Relaxed structures: amorphous SiO2/HfO2 with an oxide layer of 75% Nd and 25% Ga

Each slab has the added oxide between SiO2 below and HfO2 above. Learned potentials melted, quenched and relaxed it. DFT then relaxed only its middle, for up to 12 steps.

A slab (Ga2Hf24Nd6O108Si24), relaxed in r2SCAN:
164
Lattice="10.5 0 0 0 10.5 0 0 0 29" pbc="T T F"
O 6.88 1.986 5.202
O 9.453 3.037 5.191
O 0.9 5.006 5.295
O 8.8 5.603 5.416
O 7.811 8.13 5.437
O 8.746 0.333 5.574
O 3.539 5.602 5.593
O 6.226 5.941 5.695
Si 8.409 1.913 5.777
Si 9.922 4.499 5.811
O 1.839 7.519 5.805
O 4.389 0.881 5.854
O 4.967 3.49 5.9
Si 7.684 6.596 6.038
Si 5.539 1.998 6.124
Si 2.026 5.938 6.059
O 10.185 8.838 6.124
O 2.057 10.131 6.106
Si 4.941 5.082 6.211
Si 8.664 9.329 6.185
Si 1.22 8.806 6.548
Si 3.386 0.126 6.895
O 8.416 2.32 7.348
O 10.035 4.465 7.44
O 3.985 9.291 7.581
O 5.978 1.661 7.67
O 1.813 5.718 7.659
O 7.998 6.759 7.652
O 8.048 9.364 7.705
O 4.933 5.23 7.815
O 3.024 1.074 8.139
O 1.68 3.224 8.237
O 1.264 8.725 8.17
Si 0.859 4.606 8.354
O 5.887 7.891 8.364
Si 7.259 2.281 8.464
Si 7.469 8.053 8.504
O 6.77 3.786 8.848
Si 4.512 8.521 8.882
Si 2.799 2.377 9.012
Si 5.263 4.333 9.063
O 4.177 3.174 9.239
O 3.285 7.611 9.412
Si 1.76 8.183 9.575
O 7.71 1.703 9.922
O 0.604 4.687 9.939
O 0.694 7.145 10.144
O 7.844 7.939 10.074
O 4.915 9.532 10.132
O 5.237 5.292 10.352
O 2.388 1.856 10.466
O 1.707 9.374 10.688
Si 0.938 5.811 11.057
Si 7.836 2.518 11.357
O 8.806 3.729 11.597
Si 7.47 7.589 11.612
O 6.338 3.226 11.694
Si 5.931 4.851 11.727
O 2.344 5.826 11.768
Si 5.022 9.504 11.768
O 0.236 1.645 11.878
Si 1.842 1.692 11.935
O 7.163 5.963 11.862
O 10.293 5.894 12.224
O 6.159 8.38 12.159
Si 2.184 9.314 12.228
O 3.67 8.664 12.271
O 5.216 0.389 12.531
O 8.22 1.416 12.554
O 8.602 8.115 12.614
O 2.32 0.337 12.701
O 2.435 2.815 12.935
O 4.926 4.811 12.96
Si 9.746 1.542 13.153
Ga 10.21 7.467 13.163
O 1.29 8.427 13.271
Nd 8.693 4.885 13.628
Nd 4.856 2.403 13.692
Nd 3.449 6.425 13.672
O 9.941 2.924 14.098
O 10.22 0.467 14.238
O 7.054 6.221 14.603
Hf 1.501 3.13 14.76
O 6.712 3.39 14.768
O 1.961 4.981 14.875
O 9.854 6.943 14.866
O 4.492 8.226 14.857
Nd 6.896 8.412 15.1
O 3.181 2.26 15.531
O 4.316 5.224 15.649
Nd 0.285 8.987 15.771
O 8.583 9.703 15.778
Hf 6.268 4.975 15.91
Nd 9.018 1.382 16.206
O 0.768 2.425 16.474
O 2.587 10.115 16.49
Hf 4.02 8.773 16.664
O 2.359 7.26 16.798
O 8.188 4.966 16.85
Hf 2.754 5.272 16.896
O 5.572 10.069 16.933
O 5.904 7.275 17.046
O 0.668 4.929 17.09
Hf 2.371 1.445 17.334
Ga 9.67 6.006 17.305
O 0.229 0.223 17.356
O 6.053 3.719 17.576
O 10.366 7.638 17.694
O 2.688 3.533 18.066
O 8.109 0.378 18.339
O 4.216 1.532 18.451
O 9.341 2.578 18.536
O 4.165 5.482 18.496
Hf 6.115 0.303 18.711
O 3.674 8.2 18.697
Hf 0.552 3.859 18.838
Hf 7.796 3.99 18.768
Hf 1.609 7.585 18.803
Hf 4.654 3.488 18.991
O 9.419 5.144 19.029
Hf 5.402 7.135 18.962
Hf 10.015 0.514 19.117
O 1.179 1.886 19.354
O 6.54 2.312 19.521
O 6.619 5.514 19.522
O 1.518 5.666 19.477
O 6.351 8.989 19.486
O 1.048 9.322 19.511
O 0.001 0.346 21.12
O 5.252 0.348 21.124
O 0 3.841 21.116
O 5.25 3.846 21.125
O 5.25 7.346 21.123
O 10.498 7.344 21.116
O 2.531 0.345 21.315
O 7.781 0.35 21.319
O 2.53 3.847 21.312
O 7.779 3.848 21.318
O 2.53 7.345 21.316
O 7.78 7.349 21.323
Hf 1.416 2.095 21.597
Hf 6.665 2.099 21.607
Hf 1.417 5.594 21.598
Hf 6.668 5.598 21.608
Hf 1.418 9.095 21.6
Hf 6.668 9.1 21.606
Hf 4.003 0.345 22.707
Hf 9.255 0.348 22.707
Hf 4.001 3.845 22.707
Hf 9.255 3.845 22.705
Hf 4.004 7.345 22.708
Hf 9.257 7.346 22.708
O 0.053 2.096 23.076
O 2.858 2.098 23.123
O 5.301 2.096 23.084
O 8.11 2.099 23.132
O 0.053 5.594 23.073
O 2.858 5.595 23.129
O 5.302 5.597 23.083
O 8.112 5.597 23.134
O 0.053 9.091 23.076
O 2.859 9.096 23.13
O 5.301 9.095 23.08
O 8.111 9.102 23.134

A slab (Ga2Hf24Nd6O108Si24), relaxed in r2SCAN:
164
Lattice="10.5 0 0 0 10.5 0 0 0 30" pbc="T T F"
O 8.882 0.385 5.336
O 0.942 1.291 5.429
O 6.196 0.616 5.649
O 3.593 0.827 5.563
O 0.524 9.231 5.559
O 0.556 6.672 5.79
Si 10.387 0.167 5.916
O 7.774 2.646 6.129
O 2.601 3.229 6.071
Si 7.65 1.052 6.182
Si 2.325 1.642 6.172
O 9.667 4.363 6.287
O 2.803 8.039 6.295
Si 1.197 8.036 6.411
Si 4.857 0.524 6.547
O 5.389 7.23 6.478
O 7.023 5.058 6.552
Si 8.195 3.984 6.908
O 4.294 5.002 6.883
Si 0.125 5.529 6.857
Si 5.708 5.776 7.14
Si 4.173 8.086 7.156
O 4.696 9.592 7.248
Si 2.924 4.26 7.287
O 10.269 0.291 7.526
O 1.544 5.079 7.517
O 7.701 0.554 7.734
O 2.305 1.253 7.775
O 4.858 1.587 7.805
O 9.619 6.216 7.951
O 0.794 8.129 8.009
O 8.791 8.791 8.431
Si 8.999 10.402 8.436
O 8.339 3.732 8.505
O 3.883 7.493 8.649
Si 3.509 1.893 8.682
O 3.242 3.494 8.692
O 5.988 5.991 8.727
Si 9.894 7.629 8.687
Si 4.875 6.741 9.689
O 8.941 0.469 9.935
O 3.583 1.139 10.139
Si 8.28 3.913 10.092
O 10.387 7.563 10.225
O 5.748 7.8 10.536
O 1.121 1.425 10.636
O 7.059 3.072 10.616
O 3.897 5.869 10.629
O 9.772 3.312 10.733
O 8.322 5.436 10.682
O 1.956 9.463 10.729
Si 2.351 0.513 11.087
Ga 9.956 1.332 11.192
O 1.52 4.713 11.234
Si 0.928 8.303 11.254
Nd 6.836 1.04 11.419
Si 2.694 5.765 11.755
Si 0.302 3.946 11.924
O 1.88 7.174 11.895
Si 6.056 8.561 11.912
O 7.618 9.133 11.858
O 5.213 9.922 12.091
O 10.356 9.059 12.241
Si 8.373 5.575 12.316
O 8.793 1.318 12.54
O 2.632 0.693 12.693
O 9.753 4.805 12.83
O 8.678 7.052 12.808
Si 8.885 8.652 12.845
O 0.66 2.795 12.997
O 7.202 4.758 13.006
O 3.322 5.226 13.098
O 5.83 7.549 13.135
O 6.207 1.918 13.511
Ga 1.934 1.987 14.008
Nd 5.096 4.156 13.988
Nd 4.551 0.341 14.142
Nd 8.316 2.878 14.237
O 3.575 8.112 14.312
O 8.722 9.167 14.316
O 3.607 2.423 14.541
Si 5.146 7.745 14.608
O 5.375 6.343 15.344
O 5.787 9.058 15.347
O 1.007 7.795 15.434
O 6.852 4.15 15.591
Si 2.506 8.348 15.572
O 1.205 1.633 15.686
O 2.809 9.977 15.751
O 8.722 1.289 16.034
O 9.846 3.998 16.045
Nd 7.911 9.575 16.309
Nd 10.273 6.215 16.544
O 3.155 7.469 16.779
Hf 10.19 2.284 16.871
Hf 6.516 5.551 16.856
O 8.023 6.975 17.115
Hf 2.474 0.76 17.324
O 4.646 4.835 17.511
O 4.157 1.863 17.817
O 0.883 10.132 17.872
O 6.552 0.116 18.09
O 1.47 5.781 18.129
O 1.284 2.316 18.215
O 6.92 4.085 18.249
Hf 3.519 6.325 18.283
O 5.311 7.434 18.437
O 8.797 9.283 18.502
O 3.334 9.721 18.464
Hf 4.99 3.236 18.833
O 9.195 2.259 18.857
O 9.407 5.772 18.948
Hf 5.206 9.341 18.863
Hf 8.171 0.476 19.513
Hf 8.418 7.559 19.518
Hf 1.336 9.411 19.609
Hf 8.335 4.104 19.66
O 3.423 4.321 19.683
O 2.587 7.462 19.866
O 6.782 2.349 20.019
Hf 0.784 5.91 19.965
O 10.437 7.788 20.035
O 2.286 0.738 20.073
Hf 0.681 2.094 20.086
O 6.929 9.195 20.123
O 10.231 0.312 20.232
O 7.144 5.877 20.15
O 0.018 4.033 20.356
O 4.527 9.421 20.968
O 4.489 2.379 21.085
O 4.512 5.934 21.299
O 7.919 0.613 21.619
O 8.059 7.654 21.65
Hf 3.46 0.663 21.737
O 7.961 4.002 21.67
Hf 3.575 4.163 21.75
O 1.998 5.823 21.745
O 2.016 2.48 21.772
Hf 3.514 7.63 21.771
O 2.107 9.337 21.785
Hf 6.444 2.377 22.044
Hf 6.443 5.881 22.043
Hf 6.444 9.378 22.047
O 5.553 0.628 22.669
O 10.029 2.368 22.7
O 5.555 4.128 22.661
O 10.028 5.874 22.703
O 5.553 7.628 22.67
O 10.027 9.372 22.711
Hf 8.965 0.626 23.416
Hf 8.967 4.126 23.403
Hf 8.965 7.626 23.412
O 2.606 0.624 23.589
Hf 1.279 2.373 23.636
O 2.608 4.128 23.588
Hf 1.28 5.875 23.638
O 2.61 7.626 23.6
Hf 1.28 9.372 23.642
O 7.751 2.376 23.763
O 7.749 5.87 23.759
O 7.749 9.372 23.769
O 0.24 0.626 24.485
O 0.24 4.121 24.476
O 0.239 7.621 24.483

A slab (Ga2Hf24Nd6O108Si24), relaxed in r2SCAN:
164
Lattice="10.5 0 0 0 10.5 0 0 0 29" pbc="T T F"
O 8.595 2.858 5.16
O 0.786 3.398 5.336
O 10.207 0.818 5.424
O 5.875 2.416 5.481
O 2.65 5.409 5.499
O 3.262 2.797 5.635
O 3.583 8.041 5.708
O 1.741 9.798 5.7
Si 10.053 2.413 5.762
O 4.184 0.282 5.92
Si 2.167 3.931 6.04
Si 7.246 3.088 6.061
O 9.866 8.601 6.119
Si 4.482 1.883 6.165
Si 0.245 10.005 6.234
O 7.181 4.684 6.344
O 5.073 6.066 6.272
Si 3.532 6.531 6.312
O 7.477 7.368 6.31
Si 3.209 9.513 6.296
Si 6.567 6.095 6.847
Si 8.673 8.107 7.143
O 10.048 2.59 7.372
O 7.49 2.323 7.47
O 2.063 4.099 7.674
O 4.572 2.184 7.755
O 2.935 6.519 7.833
O 0.291 10.341 7.825
O 3.147 9.309 7.898
O 8.343 9.506 7.937
Si 8.811 2.454 8.392
O 8.938 7.068 8.412
O 6.499 6.269 8.468
Si 2.335 5.307 8.745
Si 9.527 10.202 8.834
Si 4.31 3.001 9.189
O 8.91 1.127 9.334
O 3.723 4.545 9.335
O 8.932 3.676 9.432
Si 7.676 6.808 9.461
Si 2.975 9.131 9.472
O 1.156 5.478 9.777
O 3.299 2.117 10.049
O 5.762 3.051 9.97
O 2.036 7.951 10.015
O 4.505 9.015 9.963
O 2.139 10.362 10.132
O 9.801 9.441 10.22
O 6.897 7.965 10.289
O 8.295 5.862 10.597
Si 2.232 1.271 10.919
Si 8.874 4.392 10.876
Si 5.403 8.124 10.944
Ga 0.708 8.604 11.117
O 0.804 1.932 11.15
O 4.626 6.707 11.217
Si 1.025 5.624 11.392
Si 6.133 3.154 11.553
O 10.308 4.503 11.705
O 7.738 3.616 11.759
O 0.453 6.987 11.928
Nd 8.918 0.568 12.093
O 2.495 5.151 12.074
O 5.193 4.335 12.222
Si 4.13 5.593 12.294
O 5.547 9.015 12.275
O 2.85 1.069 12.407
O 6.073 1.797 12.371
O 0.385 9.678 12.629
Nd 1.343 2.862 13.334
O 7.107 7.229 13.531
O 9.81 1.738 13.642
Si 6.535 8.713 13.607
O 7.584 9.941 13.568
Nd 4.557 0.829 13.813
O 4.387 6.156 13.784
O 2.388 8.515 13.877
Si 0.908 9.175 14.099
O 3.359 2.805 14.445
Nd 6.728 5.265 14.602
O 10.346 8.141 14.743
O 5.327 8.902 14.745
Hf 3.68 7.653 15.039
O 1.101 10.408 15.174
O 0.505 3.654 15.333
O 8.479 4.21 15.702
Nd 9.707 1.287 15.837
O 5.747 3.419 15.778
O 2.815 6.136 16.01
O 3.698 0.912 16.152
Ga 4.022 2.835 16.157
Si 9.993 4.413 16.299
O 7.572 6.748 16.259
Hf 9.241 7.929 16.358
O 8.461 9.787 16.449
O 3.013 8.548 16.754
O 10.371 5.945 16.882
Hf 2.3 10.408 17.038
O 0.741 1.08 17.595
Hf 1.881 6.798 17.569
O 0.492 8.482 17.563
Nd 7.069 3.4 17.698
O 9.9 3.579 17.701
O 5.987 1.265 17.827
O 5.45 5.326 17.803
O 8.488 1.533 17.901
O 5.928 8.601 17.879
O 3.77 3.033 18.042
Hf 7.325 10.227 18.146
Hf 6.927 6.697 18.248
O 8.48 8.037 18.398
O 1.981 5.022 18.594
O 3.404 10.369 18.828
O 8.239 5.272 18.876
O 3.409 7.005 18.954
Hf 4.045 4.906 19.139
Hf 10.083 1.438 19.216
Hf 4.656 1.505 19.25
Hf 10.261 4.949 19.226
Hf 4.555 8.629 19.325
Hf 10.073 8.701 19.424
O 8.731 10.288 19.565
O 5.562 3.33 19.798
O 0.418 6.843 19.766
O 0.394 3.188 19.929
O 5.812 6.962 19.903
O 0.713 10.315 19.864
O 5.838 10.3 19.865
O 4.57 1.552 21.479
O 9.82 1.558 21.473
O 4.566 5.055 21.476
O 9.815 5.057 21.474
O 9.818 8.549 21.476
O 4.568 8.555 21.479
O 1.845 1.55 21.674
O 7.097 1.552 21.665
O 1.843 5.052 21.679
O 7.093 5.052 21.666
O 1.845 8.546 21.677
O 7.095 8.552 21.667
Hf 0.731 3.301 21.96
Hf 5.979 3.301 21.957
Hf 0.729 6.799 21.966
Hf 5.979 6.802 21.956
Hf 0.732 10.299 21.959
Hf 5.979 10.302 21.96
Hf 3.316 1.549 23.064
Hf 8.566 1.552 23.056
Hf 3.317 5.049 23.065
Hf 8.563 5.051 23.057
Hf 3.317 8.548 23.066
Hf 8.564 8.55 23.058
O 4.61 3.301 23.43
O 9.858 3.304 23.429
O 4.613 6.802 23.433
O 9.858 6.801 23.438
O 4.61 10.304 23.436
O 9.858 10.304 23.426
O 2.168 3.3 23.491
O 7.416 3.301 23.483
O 2.17 6.799 23.497
O 7.417 6.802 23.482
O 2.168 10.298 23.489
O 7.418 10.302 23.484

A slab (Ga2Hf24Nd6O108Si24), relaxed in r2SCAN:
164
Lattice="10.5 0 0 0 10.5 0 0 0 29" pbc="T T F"
O 2.804 2.815 5.126
O 8.186 3.61 5.108
O 4.209 0.537 5.337
O 5.684 2.677 5.274
O 0.268 4.088 5.447
O 9.304 6.249 5.364
O 7.726 0.898 5.492
O 0.856 7.983 5.549
Si 4.201 2.12 5.699
Si 7.235 2.443 5.782
Si 9.264 4.665 5.781
O 8.827 8.846 5.79
O 6.186 9.282 5.77
O 3.549 8.567 5.857
Si 1.425 3.113 6.018
Si 9.853 7.605 6.1
Si 4.667 9.713 6.158
Si 7.643 9.903 6.183
O 0.707 1.694 6.412
Si 2.077 8.446 6.532
O 1.689 9.894 7.137
O 4.124 2.274 7.305
O 8.797 4.752 7.335
O 7.365 2.613 7.404
O 1.978 3.761 7.403
Si 0.971 0.713 7.695
O 10.065 7.369 7.727
O 4.688 10.034 7.747
O 2.145 7.383 7.765
O 7.71 10.076 7.794
Si 2.926 2.761 8.272
Si 7.881 3.848 8.322
O 10.11 0.345 8.457
O 1.993 1.491 8.702
Si 0.854 7.152 8.73
Si 8.831 10.12 8.885
O 6.738 4.803 8.96
Si 4.664 9.933 9.351
O 8.686 3.155 9.575
O 3.283 3.473 9.64
O 0.834 5.886 9.701
O 0.779 8.453 9.677
O 3.366 9.111 9.8
O 7.74 7.053 9.935
O 5.93 9.05 9.887
O 4.79 0.919 9.962
O 8.507 9.527 10.268
Si 6.823 5.702 10.351
Si 7.257 8.448 10.552
Si 1.939 9.103 10.625
O 1.406 0.056 10.918
O 5.502 6.299 10.967
Si 8.857 3.627 11.165
Si 3.107 3.472 11.271
O 10.383 4.144 11.348
Si 0.911 5.422 11.288
O 7.772 4.822 11.356
Si 4.968 1.346 11.559
O 2.479 4.955 11.555
O 4.584 2.928 11.719
O 6.514 1.096 11.884
O 2.278 8.189 11.908
O 2.054 2.56 12.088
O 7.114 8.507 12.154
O 8.64 2.46 12.261
O 4.014 0.337 12.385
Ga 2.183 0.771 12.402
Nd 4.607 7.817 12.52
O 0.518 6.298 12.553
Si 7.539 1.521 13.096
O 9.726 8.575 13.249
O 8.341 0.072 13.386
Si 8.167 8.891 13.407
O 1.301 10.477 13.726
Hf 1.195 7.965 13.791
O 4.982 6.353 14.088
Nd 1.068 4.303 14.281
O 6.919 2.062 14.413
O 3.142 8.597 14.374
O 7.479 8.257 14.67
O 1.985 6.372 14.794
Hf 10.092 10.429 14.898
O 2.923 3.587 15.28
Ga 3.651 6.974 15.277
O 0.504 8.809 15.568
O 10.023 4.513 15.657
Nd 6.737 6.395 15.794
O 8.727 0.515 16.149
O 0.679 1.1 16.081
O 4.296 1.451 16.135
Nd 2.611 10.285 16.097
Si 3.957 3.027 16.341
O 4.932 7.695 16.315
O 5.365 3.914 16.564
Nd 6.647 1.263 16.743
O 8.546 2.635 17.844
Hf 9.966 1.021 17.865
O 3.423 3.245 17.911
Nd 10.206 4.638 17.933
O 6.245 9.667 17.851
O 6.213 6.308 18.029
O 8.789 6.624 17.965
O 0.958 6.654 18.011
O 3.471 9.441 17.968
O 3.67 6.336 18.201
O 8.899 9.755 18.283
O 0.917 10.028 18.29
Hf 5.006 8.133 18.364
Hf 4.87 4.746 18.469
O 0.752 2.387 18.591
Hf 10.218 8.154 18.572
O 6.518 1.299 19.23
O 6.446 4.384 19.607
Hf 7.629 6.339 19.617
Hf 2.215 6.404 19.63
Hf 7.422 9.914 19.586
Hf 7.763 2.793 19.715
Hf 2.325 2.946 19.663
O 1.244 4.672 19.734
Hf 2.421 9.739 19.662
O 6.437 8.088 19.862
O 1.128 8.136 20.041
O 3.179 1.092 20.067
O 8.985 1.105 20.109
O 3.732 4.539 20.145
O 8.907 4.633 20.052
O 3.714 8.128 20.118
O 8.961 7.965 20.159
O 2.484 2.834 21.781
O 7.734 2.842 21.784
O 2.489 6.34 21.78
O 7.737 6.338 21.786
O 2.487 9.845 21.785
O 7.738 9.838 21.785
O 5.012 2.837 21.978
O 10.262 2.839 21.981
O 5.015 6.34 21.982
O 10.265 6.338 21.974
O 5.017 9.839 21.976
O 10.264 9.838 21.983
Hf 3.898 1.087 22.269
Hf 9.15 1.088 22.269
Hf 3.902 4.588 22.264
Hf 9.148 4.589 22.269
Hf 3.903 8.09 22.266
Hf 9.151 8.088 22.269
Hf 1.236 2.837 23.368
Hf 6.483 2.837 23.369
Hf 1.237 6.337 23.364
Hf 6.487 6.338 23.372
Hf 1.236 9.838 23.37
Hf 6.486 9.838 23.368
O 2.529 1.09 23.744
O 7.778 1.091 23.74
O 2.531 4.587 23.734
O 7.78 4.59 23.744
O 2.531 8.09 23.736
O 7.781 8.088 23.742
O 0.088 1.089 23.796
O 5.337 1.088 23.795
O 0.09 4.591 23.794
O 5.338 4.588 23.793
O 0.09 8.085 23.795
O 5.339 8.092 23.797

A slab (Ga2Hf24Nd6O108Si24), relaxed in r2SCAN:
164
Lattice="10.5 0 0 0 10.5 0 0 0 29" pbc="T T F"
O 7.322 1.73 5.176
O 6.641 9.567 5.256
O 9.236 10.458 5.285
O 7.495 7.1 5.442
O 0.609 8.67 5.401
O 7.77 4.581 5.494
O 1.306 0.767 5.645
Si 7.697 0.242 5.729
O 10.034 6.24 5.708
O 4.83 7.526 5.844
O 2.22 6.694 5.902
Si 0.179 10.134 5.94
Si 6.352 8.117 5.988
O 3.028 2.708 6.115
Si 7.357 3.101 6.083
Si 8.454 5.959 6.084
O 4.219 4.967 6.204
Si 0.727 7.261 6.202
Si 3.73 6.478 6.468
O 5.844 3.1 6.7
Si 1.938 1.7 6.817
Si 4.263 3.494 6.871
O 8.655 2.882 7.011
O 7.672 0.173 7.363
O 0.671 2.4 7.618
O 6.643 8.289 7.571
O 0.143 10.117 7.57
O 8.443 6.073 7.718
O 0.541 7.594 7.803
O 2.887 0.908 7.903
O 3.634 6.554 8.066
Si 9.725 2.888 8.199
Si 7.491 9.409 8.372
O 3.903 3.24 8.463
Si 0.024 8.908 8.65
O 10.012 4.357 8.834
O 8.925 8.781 8.819
Si 3.733 1.722 9.034
O 5.175 1.029 9.103
Si 8.786 5.346 9.151
O 9.169 2.024 9.481
Si 3.578 7.002 9.596
O 6.923 9.843 9.808
O 7.732 4.262 9.858
O 4.167 8.506 9.877
O 0.75 9.369 10.007
O 9.282 6.448 10.209
O 2.044 7.09 10.203
Si 6.027 0.55 10.382
O 3.089 1.637 10.497
O 4.398 5.963 10.527
Si 8.163 2.824 10.593
O 6.913 1.813 10.865
Si 1.409 8.3 11.076
Si 4.153 9.04 11.442
O 5.06 10.379 11.528
O 1.995 3.477 11.63
Nd 0.349 1.281 11.68
Si 9.748 6.489 11.771
O 2.544 9.173 11.822
O 9.071 2.927 11.897
Si 3.138 2.307 12.044
O 0.148 7.865 11.99
O 0.339 5.368 12.081
Si 4.447 6.215 12.147
O 4.655 7.823 12.37
O 4.447 2.92 12.649
O 8.403 6.401 12.617
Si 1.703 4.707 12.656
O 2.98 5.761 12.725
O 5.739 5.519 12.797
O 2.303 1.239 12.897
O 10.178 0.947 13.614
Si 7.176 5.901 13.588
O 1.387 4.093 14.071
O 7.49 4.517 14.288
Nd 9.043 2.807 14.428
O 6.813 7.08 14.562
Nd 5.126 3.569 14.783
O 6.97 1.964 15.046
Nd 1.594 0.628 15.28
O 3.034 9.355 15.479
O 3.248 2.525 15.628
Nd 1.677 7.548 15.726
O 3.606 5.31 15.815
O 0.155 9.251 15.898
O 0.203 2.513 16.005
O 6.492 9.431 15.975
Hf 1.842 4.014 16.073
O 0.403 5.602 16.077
Ga 7.079 0.611 16.201
Ga 7.139 7.757 16.165
O 8.566 0.612 17.325
O 8.577 7.477 17.262
Nd 4.405 9.339 17.312
O 5.894 7.204 17.512
O 5.708 3.966 17.584
O 8.625 4.013 17.6
O 3.143 7.351 17.551
O 3.169 0.771 17.67
O 5.876 0.882 17.656
O 0.552 0.557 17.82
O 3.162 3.948 17.831
Hf 9.911 9.309 17.793
O 0.662 3.979 17.897
Hf 4.347 5.71 17.863
Hf 9.858 5.726 17.899
O 0.553 7.548 17.868
Hf 9.83 2.298 18.011
Hf 4.367 2.303 18.177
Hf 7.122 4.046 19.132
O 8.255 9.256 19.133
Hf 1.921 0.487 19.323
Hf 7.108 0.472 19.289
O 8.235 5.839 19.305
Hf 7.06 7.513 19.252
Hf 1.949 7.569 19.332
O 8.219 2.225 19.359
Hf 1.911 4.04 19.448
O 2.999 9.269 19.353
O 3.044 5.79 19.503
O 5.706 5.748 19.641
O 3.023 2.268 19.708
O 5.706 2.317 19.741
O 0.454 5.739 19.712
O 0.464 9.3 19.707
O 5.804 9.272 19.667
O 0.445 2.284 19.752
O 1.605 0.523 21.401
O 6.854 0.523 21.39
O 1.604 4.021 21.397
O 6.852 4.026 21.39
O 1.605 7.527 21.396
O 6.853 7.522 21.388
O 4.326 0.527 21.583
O 9.579 0.524 21.59
O 4.323 4.024 21.582
O 9.578 4.025 21.59
O 4.327 7.524 21.59
O 9.576 7.527 21.585
Hf 0.194 2.275 21.882
Hf 5.443 2.276 21.869
Hf 0.19 5.777 21.875
Hf 5.44 5.773 21.872
Hf 0.195 9.274 21.881
Hf 5.443 9.276 21.87
Hf 2.861 0.523 22.981
Hf 8.107 0.523 22.976
Hf 2.857 4.022 22.98
Hf 8.104 4.024 22.976
Hf 2.857 7.524 22.98
Hf 8.104 7.524 22.975
O 6.811 2.277 23.343
O 1.559 5.778 23.348
O 6.806 5.775 23.347
O 6.811 9.275 23.344
O 1.562 2.275 23.358
O 4.006 2.274 23.399
O 9.251 2.274 23.403
O 4.001 5.77 23.4
O 9.249 5.777 23.399
O 1.565 9.273 23.355
O 4.007 9.277 23.399
O 9.253 9.272 23.403

A slab (Ga2Hf24Nd6O108Si24), relaxed in r2SCAN:
164
Lattice="10.5 0 0 0 10.5 0 0 0 29" pbc="T T F"
O 9.89 1.242 5.118
O 2.17 0.05 5.159
O 4.675 0.869 5.184
O 7.197 1.579 5.361
O 4.207 8.718 5.52
O 5.341 3.475 5.639
Si 0.76 0.581 5.811
Si 3.661 10.243 5.789
Si 5.706 1.906 5.904
O 4.379 6.017 5.898
O 2.787 3.875 6
Si 8.631 1.666 6.111
Si 4.265 4.461 6.353
Si 4.683 7.5 6.511
O 0.191 9.733 6.518
O 1.183 1.843 6.737
O 8.65 3.185 6.7
O 0.354 4.46 6.669
O 6.298 7.531 6.772
Si 1.56 3.396 6.948
O 8.454 5.859 7.075
Si 9.352 4.511 7.304
O 8.646 0.603 7.354
O 3.704 10.429 7.414
O 5.608 1.663 7.521
Si 7.62 7.162 7.659
O 8.622 8.437 7.656
Si 9.533 9.768 7.661
O 3.813 7.754 7.867
O 4.452 4.374 7.977
Si 4.726 0.668 8.444
O 2.054 3.38 8.493
O 9.582 4.357 8.9
Si 3.25 4.356 9.132
O 6.904 7.24 9.135
O 5.603 9.816 9.085
O 10.162 9.787 9.128
O 2.596 5.864 9.151
Si 3.234 7.325 9.27
O 4.051 1.322 9.728
O 2.03 8.271 9.766
Si 5.932 8.394 9.857
O 1.517 0.907 10.069
O 4.563 7.53 10.249
Si 9.408 5.129 10.326
Si 0.171 0.099 10.393
O 9.458 6.756 10.38
O 3.764 4.187 10.626
Si 2.954 0.829 10.823
O 9.462 1.081 10.812
O 7.929 4.898 11.063
O 6.847 8.655 11.207
O 0.005 4.409 11.277
Si 2.039 8.627 11.36
O 3.175 9.818 11.413
Ga 8.289 7.507 11.555
O 0.599 9.529 11.625
O 2.946 1.762 12.095
O 7.725 2.571 12.235
Si 8.968 1.532 12.287
O 2.215 7.359 12.276
Si 7.7 4.173 12.495
Nd 3.645 5.462 12.494
Si 0.066 3.957 12.834
O 10.298 2.315 12.948
O 8.701 0.245 13.173
O 6.348 4.76 13.164
O 8.334 7.62 13.317
O 4.957 7.584 13.417
O 1.429 4.453 13.477
O 9.054 4.46 13.454
Si 3.665 1.67 13.573
O 4.85 0.588 13.659
Nd 6.435 9.43 13.66
O 3.978 3.256 13.824
Nd 0.391 10.374 14.198
O 2.354 1.379 14.595
Si 6.012 4.569 14.82
O 4.563 5.366 15.11
O 6.344 3.078 15.23
Ga 4.702 7.277 15.163
Nd 2.392 3.596 15.492
O 8.461 9.502 15.485
O 7.19 5.405 15.629
Nd 8.664 7.216 15.599
O 0.517 8.531 15.568
O 9.878 1.24 15.786
O 6.222 8.129 15.902
Nd 8.54 3.304 15.98
O 0.254 4.459 16.068
O 3.573 8.246 16.272
Si 8.748 0.226 16.455
O 7.424 1.081 16.774
Hf 1.798 8.379 17.046
O 9.542 6.304 17.728
O 1.827 6.421 17.652
O 1.885 10.368 17.686
O 1.853 3.004 17.776
O 9.599 10.382 17.834
O 7.136 3.409 17.933
Hf 5.56 8.345 17.86
O 4.706 10.323 17.906
O 9.763 3.022 18.046
O 4.617 3.184 17.959
Hf 0.517 4.883 18.027
O 4.513 6.46 17.98
Hf 5.896 1.53 18.155
Hf 0.66 1.385 18.3
O 6.946 6.807 18.333
Hf 5.904 4.985 18.477
O 7.094 9.381 18.573
O 2.179 8.398 19.2
Hf 3.114 6.582 19.428
Hf 3.287 10.168 19.405
Hf 3.204 3.121 19.465
Hf 8.587 6.554 19.476
O 7.309 1.419 19.59
Hf 8.431 3.161 19.55
O 2.047 4.823 19.588
Hf 8.534 10.157 19.565
O 2.067 1.371 19.75
O 4.612 1.43 19.916
O 7.31 4.886 19.922
O 9.848 4.889 19.903
O 4.597 8.41 19.864
O 9.878 1.345 19.97
O 4.57 4.845 19.992
O 9.472 8.359 19.958
O 3.405 3.126 21.617
O 8.656 3.119 21.613
O 3.398 6.635 21.621
O 8.649 6.629 21.614
O 3.396 10.132 21.618
O 8.646 10.13 21.611
O 0.683 3.127 21.805
O 5.932 3.127 21.805
O 0.676 6.629 21.812
O 5.924 6.63 21.815
O 0.674 10.13 21.812
O 5.923 10.128 21.814
Hf 4.811 1.379 22.1
Hf 10.061 1.379 22.097
Hf 4.816 4.876 22.102
Hf 10.067 4.875 22.096
Hf 4.809 8.38 22.106
Hf 10.061 8.38 22.098
Hf 2.148 3.127 23.2
Hf 7.4 3.124 23.196
Hf 2.147 6.629 23.203
Hf 7.399 6.627 23.199
Hf 2.144 10.13 23.202
Hf 7.397 10.128 23.198
O 0.997 1.382 23.627
O 3.439 1.379 23.575
O 6.249 1.38 23.626
O 8.69 1.374 23.571
O 1.003 4.876 23.625
O 3.443 4.878 23.57
O 6.255 4.875 23.626
O 8.694 4.873 23.564
O 0.997 8.38 23.625
O 3.438 8.384 23.578
O 6.25 8.378 23.628
O 8.69 8.379 23.569
